Relaxed structures from a DFT study of CH2F2 adsorbed on bare monoclinic ZrO2(-111)

They can include metastable forms and reference structures, such as a clean host or a free molecule. Learned potentials proposed many of the starting structures, and made any amorphous part.

A slab (CF2H2O72Zr36), relaxed in r2SCAN+rVV10 with the first 36 atoms held:
113
Lattice="11.9703 0 0 -4.9808 11.1149 0 0 0 26" pbc="T T F"
O 8.003 3.232 5
O 2.352 6.937 5
O -3.298 10.642 5
O 10.682 0.442 5.446
O 5.032 4.147 5.446
O -0.619 7.852 5.446
O 4.436 0.532 5.537
O -1.214 4.237 5.537
O 5.106 7.942 5.537
O 8.232 0.659 5.926
Zr 9.528 2.347 5.899
O 2.582 4.364 5.926
Zr 3.877 6.052 5.899
O -3.069 8.069 5.926
Zr -1.773 9.757 5.899
O 1.8 2.027 6.142
O 8.12 5.732 6.142
O 2.47 9.437 6.142
Zr 3.832 2.599 6.155
Zr -1.819 6.304 6.155
Zr 4.501 10.009 6.155
Zr 6.307 0.128 6.431
Zr 0.589 0.353 6.428
Zr 0.657 3.833 6.431
Zr 6.909 4.058 6.428
Zr 6.976 7.538 6.431
Zr 1.258 7.763 6.428
O 5.876 2.143 6.948
O 0.226 5.848 6.948
O 6.546 9.553 6.948
O -0.562 2.257 7.149
O 5.758 5.962 7.149
O 0.108 9.667 7.149
O 8.593 3.098 7.498
O 2.943 6.803 7.498
O -2.708 10.508 7.498
O 3.776 2.962 8.139
O -1.877 6.663 8.137
O 4.445 10.361 8.139
O 6.694 0.215 8.509
O 1.043 3.92 8.513
O 7.363 7.625 8.511
O 0.242 0.302 8.739
O 6.562 4.008 8.738
O 0.91 7.713 8.737
Zr 5.538 2.07 9.049
Zr -0.11 5.776 9.059
Zr 6.213 9.475 9.05
O 4.247 0.475 9.188
O -1.398 4.175 9.209
O 4.92 7.882 9.208
Zr -0.275 2.29 9.288
Zr 6.045 5.997 9.289
Zr 0.389 9.701 9.284
Zr 8.617 3.608 9.517
Zr 2.966 7.303 9.518
Zr -2.683 11.022 9.516
O 9.736 1.719 9.592
O 4.094 5.426 9.606
O -1.559 9.136 9.61
Zr 8.452 0.131 9.75
Zr 2.796 3.835 9.764
Zr -2.847 7.534 9.762
O 1.782 1.895 10.071
O 8.099 5.597 10.073
O 2.449 9.297 10.069
O 7.294 1.977 10.296
O 1.653 5.686 10.3
O -4.003 9.387 10.301
O 4.561 2.937 10.673
O -1.105 6.644 10.661
O 5.238 10.355 10.67
O -0.266 2.762 11.311
O 6.074 6.512 11.31
O 0.43 10.255 11.296
O 8.904 3.634 11.653
O 3.255 7.349 11.669
O -2.396 11.058 11.656
O 8.117 0.05 11.851
O 2.457 3.764 11.866
O -3.181 7.463 11.874
Zr 2.115 9.251 12.33
Zr 1.432 1.845 12.382
Zr 7.684 2.061 12.376
Zr 7.755 5.541 12.378
Zr 2.03 5.779 12.404
Zr -3.614 9.482 12.379
O 0.865 7.598 12.555
O 0.226 0.167 12.684
Zr 4.511 3.304 12.653
O 6.544 3.869 12.653
Zr -1.151 6.998 12.666
Zr 5.181 10.709 12.653
O 0.092 5.227 12.792
O 5.77 1.533 12.918
Zr -1.191 3.552 12.898
Zr 5.14 7.252 12.908
O 6.428 8.947 12.892
Zr -0.517 10.966 12.897
O 9.549 1.654 13.278
O 3.938 5.35 13.251
O -1.748 9.096 13.278
O 3.312 1.749 13.361
O -2.348 5.436 13.365
O 3.97 9.164 13.364
O 0.341 2.683 13.808
O 6.662 6.366 13.81
O 1.005 10.037 13.801
F 1.794 6.482 14.932
H 1.023 8.359 15.043
F -0.387 6.923 15.063
C 0.863 7.362 15.459
H 0.909 7.267 16.541

A slab (CF2H2O72Zr36), relaxed in r2SCAN+rVV10 with the first 36 atoms held:
113
Lattice="11.9703 0 0 -4.9808 11.1149 0 0 0 26" pbc="T T F"
O 8.003 3.232 5
O 2.352 6.937 5
O -3.298 10.642 5
O 10.682 0.442 5.446
O 5.032 4.147 5.446
O -0.619 7.852 5.446
O 4.436 0.532 5.537
O -1.214 4.237 5.537
O 5.106 7.942 5.537
O 8.232 0.659 5.926
Zr 9.528 2.347 5.899
O 2.582 4.364 5.926
Zr 3.877 6.052 5.899
O -3.069 8.069 5.926
Zr -1.773 9.757 5.899
O 1.8 2.027 6.142
O 8.12 5.732 6.142
O 2.47 9.437 6.142
Zr 3.832 2.599 6.155
Zr -1.819 6.304 6.155
Zr 4.501 10.009 6.155
Zr 6.307 0.128 6.431
Zr 0.589 0.353 6.428
Zr 0.657 3.833 6.431
Zr 6.909 4.058 6.428
Zr 6.976 7.538 6.431
Zr 1.258 7.763 6.428
O 5.876 2.143 6.948
O 0.226 5.848 6.948
O 6.546 9.553 6.948
O -0.562 2.257 7.149
O 5.758 5.962 7.149
O 0.108 9.667 7.149
O 8.593 3.098 7.498
O 2.943 6.803 7.498
O -2.708 10.508 7.498
O 3.775 2.962 8.138
O -1.875 6.665 8.137
O 4.446 10.364 8.139
O 6.695 0.215 8.509
O 1.043 3.919 8.511
O 7.363 7.627 8.51
O 0.243 0.303 8.737
O 6.561 4.008 8.737
O 0.91 7.713 8.739
Zr 5.539 2.069 9.048
Zr 6.212 9.475 9.049
Zr -0.11 5.776 9.057
O 4.247 0.474 9.187
O -1.398 4.175 9.206
O 4.92 7.883 9.205
Zr -0.276 2.289 9.284
Zr 6.044 5.997 9.288
Zr 0.391 9.701 9.289
Zr 8.617 3.609 9.513
Zr 2.965 7.308 9.521
Zr -2.682 11.023 9.518
O 9.737 1.72 9.598
O 4.095 5.426 9.608
O -1.557 9.136 9.617
Zr 8.45 0.128 9.754
Zr 2.796 3.835 9.761
Zr -2.847 7.534 9.761
O 1.78 1.896 10.075
O 8.1 5.597 10.069
O 2.45 9.3 10.071
O 7.294 1.977 10.296
O 1.653 5.684 10.296
O -4.002 9.39 10.3
O 4.56 2.936 10.671
O -1.107 6.635 10.664
O 5.24 10.356 10.671
O -0.259 2.773 11.309
O 6.081 6.519 11.307
O 0.43 10.261 11.299
O 8.901 3.638 11.649
O 3.266 7.345 11.667
O -2.401 11.064 11.659
O 8.119 0.053 11.857
O 2.456 3.766 11.866
O -3.179 7.464 11.872
Zr 1.432 1.851 12.389
Zr 7.68 2.064 12.374
Zr 7.757 5.548 12.376
Zr 2.039 5.78 12.394
Zr 2.104 9.254 12.36
Zr -3.612 9.485 12.377
O 0.87 7.594 12.521
O 6.545 3.874 12.648
O 0.226 0.177 12.694
Zr 4.513 3.308 12.65
Zr -1.143 7.012 12.662
Zr 5.181 10.709 12.652
O 0.096 5.238 12.829
O 5.768 1.542 12.921
Zr -1.206 3.552 12.88
Zr 5.142 7.258 12.903
O 6.433 8.952 12.887
Zr -0.515 10.967 12.904
O 3.948 5.353 13.244
O 9.55 1.67 13.276
O -1.749 9.091 13.273
O 3.307 1.76 13.368
O -2.342 5.435 13.367
O 3.98 9.165 13.361
O 0.335 2.707 13.818
O 6.667 6.371 13.808
O 0.997 10.048 13.8
F 1.76 6.18 14.905
F -0.316 6.956 15.087
H 0.184 5.015 15.316
C 0.557 6.008 15.559
H 0.728 6.21 16.614

A slab (CF2H2O72Zr36), relaxed in r2SCAN+rVV10 with the first 36 atoms held:
113
Lattice="11.9703 0 0 -4.9808 11.1149 0 0 0 26" pbc="T T F"
O 8.003 3.232 5
O 2.352 6.937 5
O -3.298 10.642 5
O 10.682 0.442 5.446
O 5.032 4.147 5.446
O -0.619 7.852 5.446
O 4.436 0.532 5.537
O -1.214 4.237 5.537
O 5.106 7.942 5.537
O 8.232 0.659 5.926
Zr 9.528 2.347 5.899
O 2.582 4.364 5.926
Zr 3.877 6.052 5.899
O -3.069 8.069 5.926
Zr -1.773 9.757 5.899
O 1.8 2.027 6.142
O 8.12 5.732 6.142
O 2.47 9.437 6.142
Zr 3.832 2.599 6.155
Zr -1.819 6.304 6.155
Zr 4.501 10.009 6.155
Zr 6.307 0.128 6.431
Zr 0.589 0.353 6.428
Zr 0.657 3.833 6.431
Zr 6.909 4.058 6.428
Zr 6.976 7.538 6.431
Zr 1.258 7.763 6.428
O 5.876 2.143 6.948
O 0.226 5.848 6.948
O 6.546 9.553 6.948
O -0.562 2.257 7.149
O 5.758 5.962 7.149
O 0.108 9.667 7.149
O 8.593 3.098 7.498
O 2.943 6.803 7.498
O -2.708 10.508 7.498
O 3.774 2.958 8.137
O -1.875 6.656 8.139
O 4.445 10.372 8.139
O 6.693 0.215 8.513
O 1.043 3.92 8.51
O 7.364 7.625 8.509
O 0.242 0.303 8.738
O 6.561 4.008 8.737
O 0.912 7.711 8.738
Zr 6.208 9.479 9.049
Zr 5.54 2.071 9.059
Zr -0.107 5.77 9.05
O 4.253 0.469 9.209
O -1.4 4.177 9.209
O 4.917 7.884 9.188
Zr -0.275 2.291 9.289
Zr 6.039 5.996 9.284
Zr 0.395 9.7 9.288
Zr 8.616 3.598 9.518
Zr 2.967 7.316 9.516
Zr -2.683 11.018 9.517
O 9.744 1.721 9.606
O 4.091 5.431 9.611
O -1.564 9.129 9.592
Zr 8.446 0.13 9.764
Zr 2.804 3.828 9.762
Zr -2.849 7.541 9.75
O 1.779 1.892 10.073
O 8.099 5.592 10.069
O 2.452 9.305 10.071
O 7.304 1.98 10.3
O 1.648 5.682 10.301
O -4.006 9.387 10.296
O 4.545 2.939 10.661
O -1.082 6.65 10.67
O 5.231 10.347 10.673
O -0.246 2.806 11.31
O 6.08 6.55 11.296
O 0.403 10.17 11.312
O 8.905 3.643 11.669
O 3.254 7.352 11.656
O -2.397 11.044 11.653
O 8.107 0.058 11.866
O 2.469 3.757 11.874
O -3.184 7.459 11.851
Zr 7.765 5.545 12.33
Zr 1.435 1.836 12.378
Zr 7.68 2.074 12.405
Zr 2.036 5.777 12.38
Zr 2.101 9.255 12.382
Zr -3.617 9.47 12.376
O 6.515 3.893 12.554
O 0.224 0.163 12.654
Zr 4.499 3.293 12.666
Zr -1.139 7.003 12.653
O 0.896 7.576 12.686
Zr 5.181 10.714 12.653
O 5.742 1.521 12.79
Zr -1.18 3.547 12.907
O 0.108 5.242 12.891
Zr 5.133 7.26 12.897
O 6.439 8.942 12.918
Zr -0.522 10.962 12.898
O 9.589 1.644 13.251
O 3.902 5.39 13.278
O -1.752 9.064 13.278
O 3.303 1.73 13.365
O -2.35 5.458 13.364
O 3.982 9.159 13.361
O 0.342 2.661 13.81
O 6.654 6.331 13.801
O 1.01 10.093 13.809
F 7.445 2.768 14.921
H 6.68 4.646 15.04
F 5.266 3.214 15.058
C 6.517 3.648 15.453
H 6.566 3.55 16.535
